Relaxed surfaces of Ba2Ta2O7 (Cmcm)

Miller indices refer to the conventional cell with roughly a = 4.1 Å, b = 27.4 Å, c = 5.9 Å. A slab's termination, or an adsorbate's site, needn't be the most stable one. Unless it was free, the lattice is the bulk crystal's, which may come from another functional.

A (100) slab (16 Ba, 56 O and 16 Ta atoms), relaxed in r2SCAN with the first 44 atoms held:
88
Lattice="5.882 0 0 0 27.3654 0 0 0 21.8629" pbc="T T F"
Ba 1.471 1.444 9.921
O 4.412 1.367 9.921
O 1.471 4.155 9.921
Ba 4.412 5.577 9.921
O 3.07 8.015 9.921
O 5.753 8.015 9.921
Ta 4.412 9.265 9.921
O 0.013 10.914 9.921
O 2.928 10.914 9.921
Ta 1.471 12.139 9.921
O 0 13.683 9.921
O 2.941 13.683 9.921
Ta 4.412 15.226 9.921
O 2.954 16.452 9.921
O 5.869 16.452 9.921
Ta 1.471 18.1 9.921
O 0.129 19.35 9.921
O 2.812 19.35 9.921
Ba 1.471 21.789 9.921
O 4.412 23.211 9.921
Ba 4.412 25.922 9.921
O 1.471 25.998 9.921
O 0 0 11.942
O 2.941 0 11.942
Ta 4.412 1.543 11.942
O 2.954 2.769 11.942
O 5.869 2.769 11.942
Ta 1.471 4.417 11.942
O 0.129 5.667 11.942
O 2.812 5.667 11.942
Ba 1.471 8.106 11.942
O 4.412 9.528 11.942
Ba 4.412 12.239 11.942
O 1.471 12.315 11.942
O 4.412 15.05 11.942
Ba 1.471 15.126 11.942
O 1.471 17.837 11.942
Ba 4.412 19.259 11.942
O 3.07 21.698 11.942
O 5.753 21.698 11.942
Ta 4.412 22.948 11.942
O 0.013 24.596 11.942
O 2.928 24.596 11.942
Ta 1.471 25.822 11.942
O 2.971 2.709 7.816
O 5.852 2.709 7.816
O 0.162 5.535 7.765
O 2.779 5.535 7.765
O 3.103 21.83 7.765
O 5.72 21.83 7.765
O 0.03 24.657 7.816
O 2.911 24.657 7.816
O 0 0 7.913
O 2.941 0 7.913
Ba 1.471 7.901 7.909
Ba 4.412 19.464 7.909
Ta 4.412 1.473 8.05
Ta 1.471 4.295 8.042
Ba 4.412 12.186 7.973
O 1.471 12.401 8.045
O 4.412 14.964 8.045
Ba 1.471 15.179 7.973
Ta 4.412 23.07 8.042
Ta 1.471 25.892 8.05
O 4.412 9.567 8.063
O 1.471 17.798 8.063
O 4.412 1.281 13.818
O 1.471 4.116 13.8
Ta 4.412 9.388 13.821
Ta 1.471 12.21 13.813
Ta 4.412 15.156 13.813
Ta 1.471 17.978 13.821
O 4.412 23.25 13.8
O 1.471 26.084 13.818
Ba 1.471 1.496 13.89
O 0 13.683 13.95
O 2.941 13.683 13.95
Ba 4.412 25.869 13.89
Ba 4.412 5.782 13.954
O 0.03 10.974 14.047
O 2.911 10.974 14.047
O 2.971 16.391 14.047
O 5.852 16.391 14.047
Ba 1.471 21.584 13.954
O 3.103 8.148 14.098
O 5.72 8.148 14.098
O 0.162 19.218 14.098
O 2.779 19.218 14.098

A (100) slab (16 Ba, 56 O and 16 Ta atoms), relaxed in r2SCAN with the first 44 atoms held:
88
Lattice="5.882 0 0 0 27.3654 0 0 0 21.8629" pbc="T T F"
O 0.162 5.535 6.515
O 2.779 5.535 6.515
O 3.103 21.83 6.515
O 5.72 21.83 6.515
O 2.971 2.709 6.566
O 5.852 2.709 6.566
O 0.03 24.657 6.566
O 2.911 24.657 6.566
O 0 0 6.663
O 2.941 0 6.663
Ba 1.471 7.901 6.659
Ba 4.412 12.186 6.723
Ba 1.471 15.179 6.723
Ba 4.412 19.464 6.659
Ta 4.412 1.473 6.8
Ta 1.471 4.295 6.792
O 4.412 9.567 6.813
O 1.471 12.401 6.795
O 4.412 14.964 6.795
O 1.471 17.798 6.813
Ta 4.412 23.07 6.792
Ta 1.471 25.892 6.8
Ba 1.471 1.444 8.671
O 4.412 1.367 8.671
O 1.471 4.155 8.671
Ba 4.412 5.577 8.671
O 3.07 8.015 8.671
O 5.753 8.015 8.671
Ta 4.412 9.265 8.671
O 0.013 10.914 8.671
O 2.928 10.914 8.671
Ta 1.471 12.139 8.671
O 0 13.683 8.671
O 2.941 13.683 8.671
Ta 4.412 15.226 8.671
O 2.954 16.452 8.671
O 5.869 16.452 8.671
Ta 1.471 18.1 8.671
O 0.129 19.35 8.671
O 2.812 19.35 8.671
Ba 1.471 21.789 8.671
O 4.412 23.211 8.671
Ba 4.412 25.922 8.671
O 1.471 25.998 8.671
O 0 0 10.688
O 2.941 0 10.688
O 0.015 2.754 10.734
O 2.926 2.754 10.734
Ba 4.412 12.257 10.727
Ba 1.471 15.109 10.727
O 2.956 24.611 10.734
O 5.867 24.611 10.734
Ta 4.412 1.533 10.85
O 0.095 5.678 10.841
O 2.846 5.678 10.841
O 4.412 9.544 10.801
O 1.471 12.3 10.813
O 4.412 15.066 10.813
O 1.471 17.821 10.801
O 3.036 21.687 10.841
O 5.787 21.687 10.841
Ta 1.471 25.833 10.85
Ta 1.471 4.409 10.915
Ba 1.471 8.054 10.859
Ba 4.412 19.311 10.859
Ta 4.412 22.956 10.915
O 4.412 1.269 12.698
Ba 1.471 1.491 12.713
O 1.471 4.099 12.736
Ta 4.412 9.434 12.667
Ta 1.471 12.217 12.669
Ta 4.412 15.149 12.669
Ta 1.471 17.931 12.667
O 4.412 23.266 12.736
Ba 4.412 25.875 12.713
O 1.471 26.097 12.698
O 0 13.683 12.793
O 2.941 13.683 12.793
Ba 4.412 5.889 12.852
O 0.022 10.984 12.912
O 2.919 10.984 12.912
O 2.963 16.381 12.912
O 5.86 16.381 12.912
Ba 1.471 21.476 12.852
O 3.105 8.177 12.964
O 5.719 8.177 12.964
O 0.163 19.189 12.964
O 2.778 19.189 12.964

A (100) slab with OH added as an adsorbate (16 Ba, 1 H, 57 O and 16 Ta atoms), relaxed in r2SCAN with the first 44 atoms held:
90
Lattice="5.882 0 0 0 27.3654 0 0 0 21.8629" pbc="T T F"
O 0.162 5.535 6.515
O 2.779 5.535 6.515
O 3.103 21.83 6.515
O 5.72 21.83 6.515
O 2.971 2.709 6.566
O 5.852 2.709 6.566
O 0.03 24.657 6.566
O 2.911 24.657 6.566
O 0 0 6.663
O 2.941 0 6.663
Ba 1.471 7.901 6.659
Ba 4.412 12.186 6.723
Ba 1.471 15.179 6.723
Ba 4.412 19.464 6.659
Ta 4.412 1.473 6.8
Ta 1.471 4.295 6.792
O 4.412 9.567 6.813
O 1.471 12.401 6.795
O 4.412 14.964 6.795
O 1.471 17.798 6.813
Ta 4.412 23.07 6.792
Ta 1.471 25.892 6.8
Ba 1.471 1.444 8.671
O 4.412 1.367 8.671
O 1.471 4.155 8.671
Ba 4.412 5.577 8.671
O 3.07 8.015 8.671
O 5.753 8.015 8.671
Ta 4.412 9.265 8.671
O 0.013 10.914 8.671
O 2.928 10.914 8.671
Ta 1.471 12.139 8.671
O 0 13.683 8.671
O 2.941 13.683 8.671
Ta 4.412 15.226 8.671
O 2.954 16.452 8.671
O 5.869 16.452 8.671
Ta 1.471 18.1 8.671
O 0.129 19.35 8.671
O 2.812 19.35 8.671
Ba 1.471 21.789 8.671
O 4.412 23.211 8.671
Ba 4.412 25.922 8.671
O 1.471 25.998 8.671
O 0.017 2.743 10.733
O 2.926 2.744 10.73
Ba 4.397 12.251 10.723
Ba 1.474 15.042 10.714
O 2.958 24.613 10.732
O 5.867 24.613 10.732
O 0 27.361 10.68
O 2.942 27.36 10.679
O 0.089 5.67 10.839
O 2.849 5.671 10.832
O 4.434 9.479 10.772
O 1.485 12.361 10.811
O 4.407 15.141 10.772
O 1.475 17.824 10.787
O 3.036 21.684 10.84
O 5.791 21.686 10.841
Ta 4.412 1.529 10.861
Ta 1.471 4.418 10.921
Ba 1.451 8.102 10.859
Ba 4.414 19.266 10.868
Ta 4.413 22.944 10.924
Ta 1.471 25.832 10.862
Ta 4.39 9.407 12.634
Ta 4.42 15.117 12.63
O 4.411 1.263 12.706
Ba 1.471 1.503 12.726
O 1.477 4.096 12.739
O 3.031 13.739 12.736
O 5.823 13.727 12.679
Ta 1.475 17.884 12.653
O 4.411 23.263 12.742
Ba 4.411 25.861 12.725
O 1.471 26.097 12.705
O 2.943 10.924 12.762
O 5.866 10.936 12.828
Ta 1.444 12.137 12.825
Ba 4.406 5.89 12.869
O 3.089 8.134 12.939
O 0.018 16.402 12.926
O 2.957 16.415 12.924
Ba 1.474 21.444 12.867
O 5.706 8.15 12.97
O 0.176 19.178 12.966
O 2.771 19.183 12.969
O 1.505 12.495 14.712
H 2.081 13.165 15.083

A (100) slab with OH added as an adsorbate (16 Ba, 1 H, 57 O and 16 Ta atoms, net moment 0.4 μB), relaxed in r2SCAN with the first 44 atoms held:
90
Lattice="5.882 0 0 0 27.3654 0 0 0 21.8629" pbc="T T F"
O 0.162 5.535 6.515
O 2.779 5.535 6.515
O 3.103 21.83 6.515
O 5.72 21.83 6.515
O 2.971 2.709 6.566
O 5.852 2.709 6.566
O 0.03 24.657 6.566
O 2.911 24.657 6.566
O 0 0 6.663
O 2.941 0 6.663
Ba 1.471 7.901 6.659
Ba 4.412 12.186 6.723
Ba 1.471 15.179 6.723
Ba 4.412 19.464 6.659
Ta 4.412 1.473 6.8
Ta 1.471 4.295 6.792
O 4.412 9.567 6.813
O 1.471 12.401 6.795
O 4.412 14.964 6.795
O 1.471 17.798 6.813
Ta 4.412 23.07 6.792
Ta 1.471 25.892 6.8
Ba 1.471 1.444 8.671
O 4.412 1.367 8.671
O 1.471 4.155 8.671
Ba 4.412 5.577 8.671
O 3.07 8.015 8.671
O 5.753 8.015 8.671
Ta 4.412 9.265 8.671
O 0.013 10.914 8.671
O 2.928 10.914 8.671
Ta 1.471 12.139 8.671
O 0 13.683 8.671
O 2.941 13.683 8.671
Ta 4.412 15.226 8.671
O 2.954 16.452 8.671
O 5.869 16.452 8.671
Ta 1.471 18.1 8.671
O 0.129 19.35 8.671
O 2.812 19.35 8.671
Ba 1.471 21.789 8.671
O 4.412 23.211 8.671
Ba 4.412 25.922 8.671
O 1.471 25.998 8.671
O 2.928 -0.002 10.6
O 2.901 2.766 10.67
Ba 4.407 12.251 10.723
Ba 1.467 15.115 10.723
O 2.969 24.59 10.668
O 5.866 0.004 10.77
O 5.875 2.738 10.779
O 4.411 9.544 10.796
O 1.447 12.307 10.816
O 4.388 15.058 10.816
O 1.463 17.822 10.796
O 3.067 21.726 10.845
O 5.874 24.634 10.773
Ta 4.362 1.516 10.894
O 0.092 5.62 10.859
O 2.838 5.631 10.862
Ba 1.482 7.962 10.865
Ba 4.452 19.403 10.866
O 5.813 21.754 10.878
Ta 1.529 25.841 10.888
Ta 1.472 4.325 10.984
Ta 4.424 23.039 10.982
O 4.22 1.323 12.705
Ta 4.429 9.421 12.661
Ta 1.469 12.214 12.672
Ta 4.412 15.152 12.672
Ta 1.5 17.945 12.662
O 1.627 26.035 12.701
O 1.485 4.087 12.802
O 2.893 13.679 12.805
O 5.835 13.686 12.808
O 4.364 23.281 12.798
Ba 4.406 5.825 12.858
O 5.731 8.166 12.943
O 2.898 10.982 12.892
O 5.879 10.993 12.93
O 2.939 16.37 12.935
O 5.84 16.385 12.886
O 2.813 19.194 12.928
Ba 1.533 21.544 12.862
Ba 1.351 1.4 13.03
O 3.116 8.179 12.977
O 0.198 19.192 12.993
Ba 4.581 25.956 13.052
O 0.053 27.355 14.819
H 5.495 0.371 15.583

A (100) slab with OH added as an adsorbate (16 Ba, 1 H, 57 O and 16 Ta atoms, net moment 1 μB), relaxed in HSE06+D4 with the first 44 atoms held:
90
Lattice="5.882 0 0 0 27.3654 0 0 0 21.8629" pbc="T T F"
O 0.162 5.535 6.515
O 2.779 5.535 6.515
O 3.103 21.83 6.515
O 5.72 21.83 6.515
O 2.971 2.709 6.566
O 5.852 2.709 6.566
O 0.03 24.657 6.566
O 2.911 24.657 6.566
O 0 0 6.663
O 2.941 0 6.663
Ba 1.471 7.901 6.659
Ba 4.412 12.186 6.723
Ba 1.471 15.179 6.723
Ba 4.412 19.464 6.659
Ta 4.412 1.473 6.8
Ta 1.471 4.295 6.792
O 4.412 9.567 6.813
O 1.471 12.401 6.795
O 4.412 14.964 6.795
O 1.471 17.798 6.813
Ta 4.412 23.07 6.792
Ta 1.471 25.892 6.8
Ba 1.471 1.444 8.671
O 4.412 1.367 8.671
O 1.471 4.155 8.671
Ba 4.412 5.577 8.671
O 3.07 8.015 8.671
O 5.753 8.015 8.671
Ta 4.412 9.265 8.671
O 0.013 10.914 8.671
O 2.928 10.914 8.671
Ta 1.471 12.139 8.671
O 0 13.683 8.671
O 2.941 13.683 8.671
Ta 4.412 15.226 8.671
O 2.954 16.452 8.671
O 5.869 16.452 8.671
Ta 1.471 18.1 8.671
O 0.129 19.35 8.671
O 2.812 19.35 8.671
Ba 1.471 21.789 8.671
O 4.412 23.211 8.671
Ba 4.412 25.922 8.671
O 1.471 25.998 8.671
Ba 1.518 15.04 10.641
O 0.019 2.728 10.718
O 2.927 2.73 10.71
Ba 4.403 12.23 10.668
O 2.953 24.613 10.716
O 5.862 24.618 10.715
O 2.939 27.352 10.662
O 5.881 27.354 10.661
Ta 4.413 1.523 10.828
O 0.085 5.639 10.831
O 2.835 5.655 10.811
Ba 1.441 8.021 10.815
O 4.425 9.512 10.757
O 1.525 12.39 10.817
O 4.446 15.163 10.779
O 1.427 17.787 10.784
Ba 4.355 19.358 10.801
O 3.04 21.701 10.833
O 5.786 21.714 10.814
Ta 1.471 25.839 10.83
Ta 1.468 4.389 10.891
Ta 4.416 22.982 10.894
Ta 4.385 9.392 12.607
O 5.847 13.713 12.624
Ta 4.535 15.053 12.62
Ta 1.317 17.93 12.634
O 4.408 1.246 12.667
Ba 1.477 1.489 12.685
O 1.495 4.063 12.703
O 4.423 23.284 12.709
Ba 4.414 25.884 12.68
O 1.47 26.099 12.669
Ba 4.379 5.884 12.814
O 0.027 10.912 12.788
O 2.998 10.984 12.76
Ta 1.453 12.094 12.794
O 3.02 13.904 12.778
O 0.137 19.303 12.831
Ba 1.467 21.503 12.793
O 5.684 8.135 12.922
O 3.069 8.155 12.886
O 2.926 16.383 13.01
O 5.865 16.443 13.025
O 2.762 18.998 13.023
O 1.484 12.543 14.658
H 1.967 13.302 14.981

A (100) slab (16 Ba, 56 O and 16 Ta atoms), relaxed in HSE06+D4 with the first 44 atoms held:
88
Lattice="5.882 0 0 0 27.3654 0 0 0 21.8629" pbc="T T F"
O 0.162 5.535 6.515
O 2.779 5.535 6.515
O 3.103 21.83 6.515
O 5.72 21.83 6.515
O 2.971 2.709 6.566
O 5.852 2.709 6.566
O 0.03 24.657 6.566
O 2.911 24.657 6.566
O 0 0 6.663
O 2.941 0 6.663
Ba 1.471 7.901 6.659
Ba 4.412 12.186 6.723
Ba 1.471 15.179 6.723
Ba 4.412 19.464 6.659
Ta 4.412 1.473 6.8
Ta 1.471 4.295 6.792
O 4.412 9.567 6.813
O 1.471 12.401 6.795
O 4.412 14.964 6.795
O 1.471 17.798 6.813
Ta 4.412 23.07 6.792
Ta 1.471 25.892 6.8
Ba 1.471 1.444 8.671
O 4.412 1.367 8.671
O 1.471 4.155 8.671
Ba 4.412 5.577 8.671
O 3.07 8.015 8.671
O 5.753 8.015 8.671
Ta 4.412 9.265 8.671
O 0.013 10.914 8.671
O 2.928 10.914 8.671
Ta 1.471 12.139 8.671
O 0 13.683 8.671
O 2.941 13.683 8.671
Ta 4.412 15.226 8.671
O 2.954 16.452 8.671
O 5.869 16.452 8.671
Ta 1.471 18.1 8.671
O 0.129 19.35 8.671
O 2.812 19.35 8.671
Ba 1.471 21.789 8.671
O 4.412 23.211 8.671
Ba 4.412 25.922 8.671
O 1.471 25.998 8.671
O 0 0 10.662
O 2.941 0 10.662
O 0.016 2.742 10.712
O 2.925 2.742 10.712
Ba 4.412 12.265 10.695
Ba 1.471 15.1 10.695
O 2.957 24.624 10.712
O 5.866 24.624 10.712
Ta 4.412 1.528 10.828
O 0.098 5.659 10.825
O 2.843 5.659 10.825
Ba 1.471 8.02 10.83
O 4.412 9.575 10.775
O 1.471 12.309 10.792
O 4.412 15.056 10.792
O 1.471 17.79 10.775
Ba 4.412 19.345 10.83
O 3.039 21.706 10.825
O 5.784 21.706 10.825
Ta 1.471 25.837 10.828
Ta 1.471 4.391 10.896
Ta 4.412 22.974 10.896
Ta 4.412 9.453 12.632
Ta 1.471 12.223 12.641
Ta 4.412 15.142 12.641
Ta 1.471 17.912 12.632
O 4.412 1.258 12.666
Ba 1.471 1.483 12.675
O 1.471 4.073 12.708
O 4.412 23.293 12.708
Ba 4.412 25.882 12.675
O 1.471 26.107 12.666
Ba 4.412 5.921 12.806
O 0 13.683 12.761
O 2.941 13.683 12.761
Ba 1.471 21.445 12.806
O 3.111 8.195 12.912
O 5.712 8.195 12.912
O 0.025 10.997 12.88
O 2.916 10.997 12.88
O 2.966 16.368 12.88
O 5.857 16.368 12.88
O 0.17 19.171 12.912
O 2.771 19.171 12.912
